Relaxed structures from a DFT study of the aqueous cleavage of the Si-C bond of Si(CH2SiH3)2(OH)-CH2SiH3 (a cluster model of SiC or SiCO) by OH⁻; 3 further explicit waters

They can include metastable forms and fragments. Learned potentials proposed many of the starting structures.

The reactants' complex (3 C, 23 H, 5 O and 4 Si atoms, charge -1, singlet), relaxed in B3LYP-D4 in a continuum of water:
35
pbc="F F F"
O -0.013 -0.704 -0.007
Si -0.291 0.886 -0.167
C -2.141 1.246 -0.191
Si -3.14 0.479 1.183
C 0.475 1.853 1.26
Si 2.236 1.41 1.68
C 0.459 1.542 -1.767
Si -0.007 0.65 -3.335
O -0.148 -1.849 2.332
O -1.539 -2.402 -1.321
O 2.232 -3.186 1.68
O 2.259 -1.761 -0.739
H -0.136 -1.386 1.43
H -2.29 2.341 -0.164
H -2.563 0.891 -1.148
H -3.151 -1.004 1.093
H -4.561 0.929 1.149
H -2.604 0.843 2.523
H -0.134 1.702 2.17
H 0.428 2.93 1.02
H 2.841 2.383 2.632
H 3.104 1.393 0.47
H 2.326 0.068 2.31
H 0.18 2.605 -1.877
H 1.56 1.51 -1.679
H 0.577 1.308 -4.538
H 0.473 -0.757 -3.334
H -1.482 0.618 -3.533
H -0.942 -2.403 2.318
H -1.108 -2.516 -2.18
H -0.958 -1.74 -0.833
H 2.361 -2.728 0.819
H 1.39 -2.795 2.008
H 2.914 -1.049 -0.781
H 1.391 -1.305 -0.483

The products' complex (3 C, 23 H, 5 O and 4 Si atoms, charge -1, singlet), relaxed in B3LYP-D4 in a continuum of water:
35
pbc="F F F"
O -0.216 -0.813 0.71
Si -0.948 -0.815 -0.72
C -1.198 -2.572 -1.355
Si 0.314 -3.66 -1.434
C -2.615 0.049 -0.682
Si -2.623 1.877 -0.307
C 1.368 2.634 0.335
Si 1.45 2.642 2.199
O -0.077 0.021 -1.884
O 2.334 -1.046 0.894
O -1.382 -0.158 2.943
O 2.673 -0.343 -1.695
H 2.381 2.617 -0.097
H -1.649 -2.53 -2.363
H -1.934 -3.074 -0.699
H 0.892 -3.895 -0.084
H 0.005 -4.997 -2.014
H 1.383 -3.06 -2.279
H -3.114 -0.096 -1.658
H -3.243 -0.459 0.072
H -1.932 2.657 -1.368
H -4.013 2.407 -0.215
H -1.956 2.186 0.984
H 0.846 3.53 -0.036
H 0.827 1.745 -0.019
H 0.093 2.67 2.806
H 2.151 1.432 2.711
H 2.194 3.832 2.699
H 0.9 -0.112 -1.877
H 2.629 -0.359 1.51
H 1.314 -0.951 0.85
H -0.944 -0.399 2.062
H -1.456 0.807 2.919
H 2.896 -1.157 -2.17
H 2.648 -0.607 -0.736

An intermediate (3 C, 23 H, 5 O and 4 Si atoms, charge -1, singlet), relaxed in B3LYP-D4 in a continuum of water:
35
pbc="F F F"
O 0.137 -2.051 -0.304
Si 0.026 -0.223 -0.029
C 1.682 -0.334 0.907
Si 3.187 -0.338 -0.187
C -0.047 0.104 -1.905
Si -1.697 -0.25 -2.691
C -1.616 -0.38 0.931
Si -1.426 -0.349 2.781
O -0.002 1.662 0.231
O -2.104 3.103 -0.572
O 0.48 -3.785 1.675
O 1.633 3.348 -1.035
H -0.612 -2.398 -0.81
H 1.798 0.5 1.618
H 1.718 -1.271 1.486
H 3.194 -1.493 -1.125
H 3.288 0.895 -1.015
H 4.448 -0.419 0.605
H 0.683 -0.552 -2.408
H 0.219 1.144 -2.149
H -1.661 -0.097 -4.173
H -2.765 0.659 -2.192
H -2.147 -1.642 -2.41
H -2.281 0.459 0.669
H -2.14 -1.315 0.672
H -2.738 -0.391 3.488
H -0.632 -1.503 3.284
H -0.731 0.889 3.235
H 0.081 1.897 1.166
H -1.335 2.531 -0.284
H -2.688 2.498 -1.053
H 0.345 -3.108 0.946
H 0.226 -3.317 2.484
H 1.047 2.682 -0.571
H 2.429 2.846 -1.265
